Relaxed surfaces of Y2CoIn (P4/mmm)

Miller indices refer to the conventional cell with roughly a = 3.5 Å, c = 15.0 Å. A slab's termination, or an adsorbate's site, needn't be the most stable one. Unless it was free, the lattice is the bulk crystal's, which may come from another functional.

A (104) slab (10 Co, 10 In and 20 Y atoms, net moment 7.9 μB), relaxed in r2SCAN with the first 8 atoms held:
40
Lattice="3.4837 0 0 0 20.657 0 0 0 26.2618" pbc="T T F"
Y 0 18.402 12.793
In 1.742 0.517 12.967
Co 1.742 16.072 13.024
Y 0 3.278 13.131
Y 0 13.607 13.131
Co 1.742 11.142 13.238
In 1.742 6.04 13.295
Y 0 8.812 13.468
Y 0 2.297 7.504
In 1.742 5.103 7.77
Y 0 7.974 7.982
In 1.742 10.722 8.048
Y 0 18.226 8.096
Co 1.742 0.185 8.176
Y 0 13.65 8.187
Co 1.742 15.871 8.449
In 1.742 2.911 10.23
Y 0 0.128 10.295
Co 1.742 18.402 10.421
Y 0 5.662 10.584
Co 1.742 13.52 10.603
Y 0 15.917 10.64
In 1.742 8.45 10.686
Y 0 11.219 10.848
Y 0 15.995 15.414
Y 0 11.296 15.622
In 1.742 18.764 15.576
Y 0 0.894 15.677
Co 1.742 13.693 15.659
Co 1.742 8.811 15.84
In 1.742 3.646 16.032
Y 0 6.429 15.966
Co 1.742 11.342 17.813
Co 1.742 6.372 18.086
Y 0 13.564 18.075
Y 0 8.988 18.166
In 1.742 16.491 18.213
Y 0 19.24 18.28
In 1.742 1.454 18.492
Y 0 4.26 18.757

A (001) slab (2 Co, 2 In and 4 Y atoms, net moment 1.9 μB), relaxed in r2SCAN with the first 3 atoms held:
8
Lattice="3.4837 0 0 0 3.4837 0 0 0 28.3853" pbc="T T F"
In 1.742 1.742 11.948
Y 0 0 14.112
Co 1.742 1.742 15.676
In 1.742 1.742 7.768
Y 0 0 9.796
Y 0 0 17.441
Co 1.742 1.742 19.225
Y 0 0 20.722

A (110) slab (10 Co, 10 In and 20 Y atoms, net moment 7 μB), relaxed in r2SCAN:
40
Lattice="4.9267 0 0 0 15.2491 0 0 0 25.1534" pbc="T T F"
Y 0 7.625 7.498
Y 0 3.403 7.569
In 2.463 5.494 7.639
In 2.463 9.755 7.639
Y 0 11.846 7.569
Y 0 0 7.81
Co 2.463 1.735 7.927
Co 2.463 13.514 7.927
In 0 5.489 10.019
In 0 9.761 10.019
Co 0 1.8 10.077
Y 2.463 3.347 10.122
Y 2.463 7.625 10.098
Y 2.463 11.902 10.122
Co 0 13.449 10.077
Y 2.463 0 10.19
Y 0 0 12.577
Co 2.463 1.771 12.577
Y 0 3.351 12.577
In 2.463 5.508 12.577
Y 0 7.625 12.577
In 2.463 9.741 12.577
Y 0 11.898 12.577
Co 2.463 13.478 12.577
Y 2.463 0 14.963
Y 2.463 3.347 15.031
Y 2.463 11.902 15.031
Co 0 1.8 15.076
In 0 5.489 15.134
Y 2.463 7.625 15.055
In 0 9.761 15.134
Co 0 13.449 15.076
Co 2.463 1.735 17.227
Co 2.463 13.514 17.227
Y 0 0 17.343
In 2.463 5.494 17.514
In 2.463 9.755 17.514
Y 0 3.403 17.585
Y 0 11.846 17.585
Y 0 7.625 17.655

A (101) slab (16 Co, 16 In and 32 Y atoms, net moment 14.6 μB), relaxed in r2SCAN with the first 22 atoms held:
64
Lattice="6.9674 0 0 0 15.6419 0 0 0 28.8848" pbc="T T F"
Co 1.742 12.774 12.355
Co 5.226 12.774 12.355
Y 0 6.657 12.744
Y 3.484 6.657 12.744
Co 1.742 0.54 13.134
Co 5.226 0.54 13.134
Y 0 10.861 13.705
Y 3.484 10.861 13.705
In 1.742 4.174 13.964
In 5.226 4.174 13.964
Y 0 14.09 14.442
Y 3.484 14.09 14.442
In 1.742 8.364 14.921
In 5.226 8.364 14.921
Y 0 1.677 15.18
Y 3.484 1.677 15.18
Co 1.742 11.999 15.751
Co 5.226 11.999 15.751
Y 0 5.881 16.141
Y 3.484 5.881 16.141
Co 1.742 15.406 16.53
Co 5.226 15.406 16.53
Y 0 15.326 8.006
Y 3.484 0.611 8.168
In 1.738 9.815 8.221
In 5.23 9.815 8.221
Y 0 3.067 8.508
Y 0 7.4 9.289
Y 3.484 7.424 9.287
Co 1.925 13.842 9.259
Co 5.042 13.842 9.259
Co 1.516 1.17 9.885
Co 5.452 1.17 9.885
Y 0 11.767 10.147
Y 3.484 11.684 10.227
In 1.788 4.933 10.395
In 5.18 4.933 10.395
Y 0 14.851 11.246
Y 3.484 14.876 11.237
In 1.717 9.163 11.459
In 5.251 9.163 11.459
Y 3.484 2.49 11.626
Y 0 2.508 11.834
Y 3.484 10.031 17.051
Y 0 10.048 17.259
In 1.767 3.375 17.426
In 5.2 3.375 17.426
Y 0 13.305 17.648
Y 3.484 13.33 17.639
In 1.696 7.605 18.489
In 5.272 7.605 18.489
Y 3.484 0.771 18.738
Y 0 0.855 18.658
Co 1.968 11.368 19
Co 4.999 11.368 19
Y 0 5.114 19.598
Y 3.484 5.139 19.595
Co 1.558 14.338 19.626
Co 5.409 14.338 19.626
Y 3.484 9.472 20.377
In 1.746 2.723 20.663
In 5.221 2.723 20.663
Y 0 11.927 20.716
Y 3.484 12.854 20.879

A (106) slab (12 Co, 12 In and 24 Y atoms, net moment 9 μB), relaxed in r2SCAN with the first 18 atoms held:
48
Lattice="3.4837 0 0 0 25.8735 0 0 0 26.9848" pbc="T T F"
In 1.742 4.353 11.122
Y 0 7.035 11.843
In 1.742 22.065 11.756
Co 1.742 9.365 12.081
Y 0 11.802 12.466
Y 0 24.738 12.466
Co 1.742 14.239 12.851
Y 0 16.568 13.088
In 1.742 1.539 13.175
In 1.742 19.25 13.81
Y 0 4.221 13.897
Co 1.742 6.55 14.134
Y 0 8.987 14.519
Y 0 21.924 14.519
Co 1.742 11.424 14.904
Y 0 13.754 15.141
In 1.742 24.598 15.228
In 1.742 16.436 15.863
Y 0 12.963 7.741
In 1.742 2.062 7.842
Y 0 4.672 8.379
Co 1.742 14.99 8.397
Y 0 17.333 8.437
Y 0 22.134 8.921
In 1.742 7.237 9.003
Co 1.742 19.906 9.062
In 1.742 24.875 9.495
Y 0 9.941 9.722
Co 1.742 12.255 9.977
Y 0 1.637 10.472
Y 0 14.596 10.531
Co 1.742 17.039 10.752
Y 0 19.375 11.107
Y 0 1.414 15.877
Co 1.742 3.75 16.233
Y 0 6.193 16.454
Y 0 19.152 16.513
Co 1.742 8.534 17.007
Y 0 10.848 17.262
In 1.742 21.787 17.489
Co 1.742 0.883 17.923
In 1.742 13.552 17.982
Y 0 24.529 18.064
Y 0 3.456 18.548
Co 1.742 5.799 18.588
Y 0 16.117 18.605
In 1.742 18.727 19.143
Y 0 7.826 19.244

A (214) slab (16 Co, 16 In and 32 Y atoms, net moment 14 μB), relaxed in r2SCAN with the first 30 atoms held:
64
Lattice="7.7898 0 0 3.1159 16.4733 0 0 0 25.7738" pbc="T T F"
In 2.337 12.289 10.632
Y 6.232 1.768 10.724
Y 7.79 10.005 10.724
Co 7.011 16.329 10.664
Co 0.779 3.681 10.784
In 5.453 7.721 10.815
Y 3.116 5.423 10.913
Y 9.348 15.176 11.977
Co 0.779 0.445 12.106
In 7.011 12.878 12.074
Y 3.116 2.357 12.166
Co 5.453 4.27 12.226
Y 4.674 10.594 12.166
In 2.337 8.31 12.258
Y 7.79 6.013 12.355
Y 6.232 15.765 13.419
Co 5.453 1.034 13.548
In 3.895 13.467 13.516
Y 7.79 2.947 13.608
Y 9.348 11.184 13.608
Co 2.337 4.859 13.668
In 7.011 8.9 13.7
Y 4.674 6.602 13.797
Y 3.116 16.354 14.861
Co 2.337 1.624 14.99
In 8.569 14.057 14.958
Y 4.674 3.536 15.05
Co 7.011 5.449 15.11
In 3.895 9.489 15.142
Y 6.232 11.773 15.05
Y 3.126 13.571 7.69
In 8.579 11.217 7.846
Y 6.39 8.767 7.912
Y 4.749 0.702 7.991
In 3.903 6.686 7.996
Y 1.743 4.209 8.056
Co 5.549 15.23 8.144
Co 7.145 2.493 8.282
In 5.474 11.714 8.918
Y 7.777 13.993 9.086
Y 3.11 9.455 9.173
Y 6.215 4.819 9.306
In 8.668 7.062 9.263
Co 10.095 15.708 9.307
Y 1.521 1.12 9.426
Co 3.877 3.012 9.482
Y 4.685 14.501 10.59
Y 1.547 7.276 15.184
Co 7.028 2.293 16.292
Y 1.595 4.185 16.347
Y 4.691 0.486 16.468
Co 3.926 6.07 16.466
In 5.354 14.716 16.511
Y 3.121 12.323 16.601
Y 6.244 7.785 16.688
In 8.548 10.063 16.856
Co 3.761 2.811 17.491
Co 8.472 6.548 17.629
Y 1.372 1.096 17.718
Y 6.157 4.602 17.783
In 10.119 15.092 17.777
In 5.442 10.561 17.928
Y 7.631 13.01 17.862
Y 3.106 8.207 18.083

A (105) slab (10 Co, 10 In and 20 Y atoms, net moment 6.9 μB), relaxed in r2SCAN with the first 15 atoms held:
40
Lattice="3.4837 0 0 0 23.1503 0 0 0 26.2929" pbc="T T F"
Y 0 7.863 11.364
Co 1.742 10.204 11.394
Y 0 12.666 11.562
Co 1.742 15.127 11.729
Y 0 17.468 11.759
In 1.742 20.204 12.239
Y 0 22.93 12.709
In 1.742 2.506 13.178
Y 0 5.242 13.659
Co 1.742 7.583 13.689
Y 0 10.045 13.856
Co 1.742 12.506 14.024
Y 0 14.847 14.053
In 1.742 17.583 14.534
Y 0 20.309 15.004
In 1.742 2.727 7.855
Y 0 5.38 8.119
In 1.742 7.983 8.529
Y 0 10.691 8.962
Y 0 15.205 9.299
Co 1.742 12.926 9.395
Y 0 20.06 9.391
Co 1.742 17.841 9.678
In 1.742 22.822 9.737
Y 0 2.358 10.484
In 1.742 5.102 10.862
In 1.742 22.993 15.645
Y 0 2.599 15.876
Co 1.742 4.971 16.019
Y 0 7.438 16.028
Co 1.742 9.854 16.363
Y 0 12.201 16.418
In 1.742 15.057 16.913
Y 0 17.748 17.292
In 1.742 20.569 17.852
Co 1.742 2.332 17.975
Co 1.742 7.255 18.191
Y 0 0.167 18.43
Y 0 4.887 18.353
Y 0 9.342 18.644

A (212) slab (14 Co, 14 In and 28 Y atoms, net moment 12.9 μB), relaxed in r2SCAN with the first 22 atoms held:
56
Lattice="7.7898 0 0 1.558 15.5641 0 0 0 25.9046" pbc="T T F"
Y 1.558 13.879 10.953
Y 4.674 5.116 11.153
Co 2.337 0.003 11.403
In 7.011 7.392 11.483
Y 4.674 1.871 11.816
Y 1.558 9.653 11.816
In 3.895 11.915 12.149
Co 7.011 3.74 12.229
Y 6.232 14.191 12.479
Y 1.558 5.428 12.679
Co 7.011 0.315 12.929
In 3.895 7.704 13.009
Y 1.558 2.183 13.342
Y 6.232 9.965 13.342
In 8.569 12.227 13.675
Co 3.895 4.051 13.756
Y 3.116 14.503 14.005
Y 6.232 5.74 14.206
Co 3.895 0.627 14.455
In 8.569 8.016 14.536
Y 6.232 2.495 14.869
Y 3.116 10.277 14.869
Y 9.204 14.799 7.898
Y 3.405 4.631 8.028
Y 4.218 1.246 8.293
Co 1.466 2.488 8.427
In 5.552 6.896 8.563
Y 7.966 8.961 8.802
In 2.251 11.42 9.07
Co 1.871 0.418 9.198
Y 4.723 13.577 9.309
Co 5.466 3.347 9.373
Y 7.877 4.874 9.466
In 2.478 7.092 9.836
Co 7.153 15.119 9.936
Y 4.664 9.451 10.164
Co 2.405 3.253 10.331
In 7.096 11.674 10.297
Y 7.553 1.598 10.419
In 5.518 12.561 15.242
Co 0.763 4.362 15.372
Y 7.825 14.84 15.621
Co 0.843 1.006 15.827
Y 3.14 6.084 15.763
Y 3.151 2.795 16.225
In 5.391 8.325 16.25
Y 7.781 10.572 16.527
Co 5.723 4.509 16.693
In 2.188 12.874 16.794
Y 4.52 15.087 17.117
Co 5.35 1.269 17.212
Y 7.726 6.399 17.27
In 2.353 8.61 17.474
Y 7.735 2.873 17.716
Y 4.518 10.973 17.875
In 6.898 13.138 18.145

A (107) slab (12 Co, 12 In and 24 Y atoms, net moment 8.4 μB), relaxed in r2SCAN with the first 23 atoms held:
48
Lattice="3.4837 0 0 0 28.7612 0 0 0 29.1653" pbc="T T F"
Y 0 6.329 12.205
Y 0 26.896 12.243
Y 0 18.702 12.28
Co 1.742 8.635 12.608
In 1.742 0.751 13.141
Y 0 11.039 13.166
In 1.742 21.326 13.191
Co 1.742 13.442 13.724
Y 0 3.375 14.052
Y 0 15.748 14.127
Y 0 23.942 14.09
Co 1.742 5.682 14.455
Y 0 8.085 15.013
In 1.742 18.373 15.038
In 1.742 26.559 14.988
Co 1.742 10.488 15.571
Y 0 0.422 15.899
Y 0 20.989 15.937
Y 0 12.795 15.974
Co 1.742 2.728 16.302
In 1.742 23.605 16.835
Y 0 5.131 16.86
In 1.742 15.419 16.885
In 1.742 1.766 7.915
Y 0 4.374 8.56
In 1.742 6.866 9.418
In 1.742 27.51 9.613
Y 0 9.463 10.303
Y 0 1.222 10.503
Co 1.742 11.661 11.075
In 1.742 3.798 11.279
Y 0 13.913 11.347
In 1.742 24.342 11.459
Co 1.742 16.481 12.157
Co 1.742 7.526 17.485
Y 0 26.236 17.644
Y 0 9.78 17.799
Y 0 18.025 17.767
Co 1.742 28.546 18.188
Y 0 2.215 18.6
In 1.742 20.739 18.757
Co 1.742 4.547 19.299
Y 0 6.786 19.697
Y 0 23.385 19.686
Co 1.742 25.602 19.659
Y 0 28.076 20.464
Co 1.742 1.69 20.703
Y 0 3.726 21.47

A (114) slab (12 Co, 12 In and 24 Y atoms, net moment 9.4 μB), relaxed in r2SCAN with the first 18 atoms held:
48
Lattice="4.9267 0 0 0 18.1555 0 0 0 27.0828" pbc="T T F"
Y 2.463 8.689 11.157
In 0 0.588 11.788
Co 2.463 14.276 11.834
Co 0 10.003 12.006
In 2.463 5.535 12.051
Y 0 15.59 12.683
Y 2.463 2.393 12.954
Y 2.463 11.471 12.954
Y 0 7.352 13.226
Co 0 12.939 13.903
In 2.463 17.407 13.857
In 0 4.198 14.12
Co 2.463 8.666 14.075
Y 2.463 14.253 14.752
Y 0 1.056 15.023
Y 0 10.134 15.023
Y 2.463 6.015 15.295
In 0 16.07 15.926
Co 0 15.621 7.637
In 0 3.267 7.81
Co 2.463 16.405 7.928
In 2.463 8.32 8.033
Y 0 0.032 8.394
Y 2.463 5.189 8.704
Y 2.463 13.904 8.883
Y 0 10.214 8.996
In 2.463 1.974 9.473
In 0 7.001 9.809
Co 0 15.6 9.843
Co 2.463 11.296 10.122
Y 2.463 16.943 10.606
Y 0 3.797 10.905
Y 0 12.787 11.02
Co 2.463 11.586 16.043
Co 0 7.333 16.189
In 2.463 2.826 16.263
Y 0 12.897 16.918
Y 2.463 8.807 16.95
Y 2.463 17.878 17.132
Y 0 4.674 17.332
Co 0 10.219 17.871
Co 2.463 5.997 18.074
In 2.463 14.718 18.169
In 0 1.57 18.483
Y 2.463 11.397 18.904
Y 0 7.568 19.001
Y 0 16.465 19.036
Y 2.463 3.561 19.394

A (211) slab (14 Co, 14 In and 28 Y atoms, net moment 13 μB), relaxed in r2SCAN with the first 21 atoms held:
56
Lattice="7.7898 0 0 -3.1159 15.3284 0 0 0 25.9308" pbc="T T F"
In 3.895 5.843 10.968
Y -1.558 12.35 11.086
Co 3.895 2.134 11.347
Y -1.558 8.06 11.525
Co 0.779 13.986 11.702
Y 6.232 3.77 11.963
In 0.779 10.277 12.081
Y 6.232 0.475 12.3
In 0.779 6.002 12.518
Y 3.116 12.509 12.636
Co 0.779 2.293 12.897
Y 3.116 8.218 13.075
Co -2.337 14.144 13.252
Y 3.116 3.928 13.513
In 5.453 10.435 13.631
Y 3.116 0.633 13.85
In 5.453 6.16 14.068
Y 0 12.667 14.186
Co 5.453 2.451 14.447
Y 0 8.377 14.625
Co 2.337 14.302 14.802
Y 0.456 0.51 7.974
In 2.449 5.597 7.987
Y 4.978 12.275 7.971
Y 4.829 7.657 8.396
Y 4.86 3.531 8.771
In -0.855 9.96 8.947
Co -0.889 13.929 8.905
Y 4.842 0.073 9.254
Co 2.825 1.752 9.276
In -0.637 5.724 9.329
Y 1.517 12.089 9.495
Y 1.552 7.98 9.828
Co 6.981 1.917 9.983
Co 3.986 13.843 10.057
In 3.949 10.143 10.233
Y 1.488 3.68 10.346
Y 1.523 0.283 11.018
Y -0.074 4.129 14.907
In 2.397 10.522 15.196
Y 0.22 0.827 15.257
Y 4.589 12.799 15.799
Co 2.174 2.865 15.91
In 2.184 6.151 15.986
Co -0.735 14.253 16.137
Y 4.656 8.342 16.336
Co 5.984 1.958 16.62
Y 4.63 4.278 16.737
In -1.035 10.744 16.77
Co 2.984 15.046 16.922
In -0.687 6.351 17.159
Y 3.58 0.987 17.359
Y 1.349 12.795 17.373
Y 1.342 8.765 17.713
Y 0.244 3.164 17.937
In 3.764 10.761 18.118

A (213) slab (14 Co, 14 In and 28 Y atoms, net moment 12.4 μB), relaxed in r2SCAN with the first 21 atoms held:
56
Lattice="7.7898 0 0 -1.558 15.9493 0 0 0 25.6162" pbc="T T F"
In 3.895 12.769 10.859
Y 6.232 15.066 10.97
Co 2.337 0.84 11.256
Y 4.674 2.739 11.489
Co 7.011 4.638 11.722
Y 1.558 6.362 12.008
In 3.895 8.659 12.119
Y 6.232 10.942 12.234
In 0.779 13.225 12.349
Y 3.116 15.522 12.46
Co 7.011 1.297 12.746
Y 1.558 3.196 12.979
Co 3.895 5.095 13.211
Y 6.232 6.819 13.498
In 0.779 9.116 13.608
Y 3.116 11.399 13.723
In 5.453 13.682 13.838
Y 1.558 0.029 13.949
Co 3.895 1.753 14.235
Y 6.232 3.652 14.468
Co 0.779 5.552 14.701
In 5.603 7.359 7.784
Y 0.188 9.563 7.836
In 2.355 11.966 7.997
Y 4.668 14.308 8.047
Co 0.869 0.015 8.606
Y 3.192 1.943 8.676
Co 5.526 3.774 9.033
Y 0.158 5.478 8.975
In 2.496 7.744 9.114
Y 4.686 10.065 9.11
In -0.757 12.364 9.144
Y 1.545 14.606 9.485
Co 5.398 0.378 9.845
Y -0.059 2.263 10.099
Co 2.311 4.115 10.361
Y 4.655 5.89 10.447
In 6.96 8.202 10.598
Y 1.556 10.479 10.78
Y 3.101 7.313 14.879
In 5.396 9.603 15.437
Y 0.071 11.767 15.369
In 2.237 14.184 15.452
Y 6.248 0.476 15.601
Co 0.789 2.297 15.6
Y 3.151 4.167 15.835
Co 5.497 6.031 16.054
Y 0.023 7.822 16.5
In 2.494 9.945 16.67
Y 4.536 12.425 16.682
In -0.766 14.461 16.724
Co 5.331 2.704 16.846
Y 2.94 0.959 16.909
Co 2.107 6.347 17.212
Y -0.096 4.514 17.288
Y 4.446 7.647 17.913
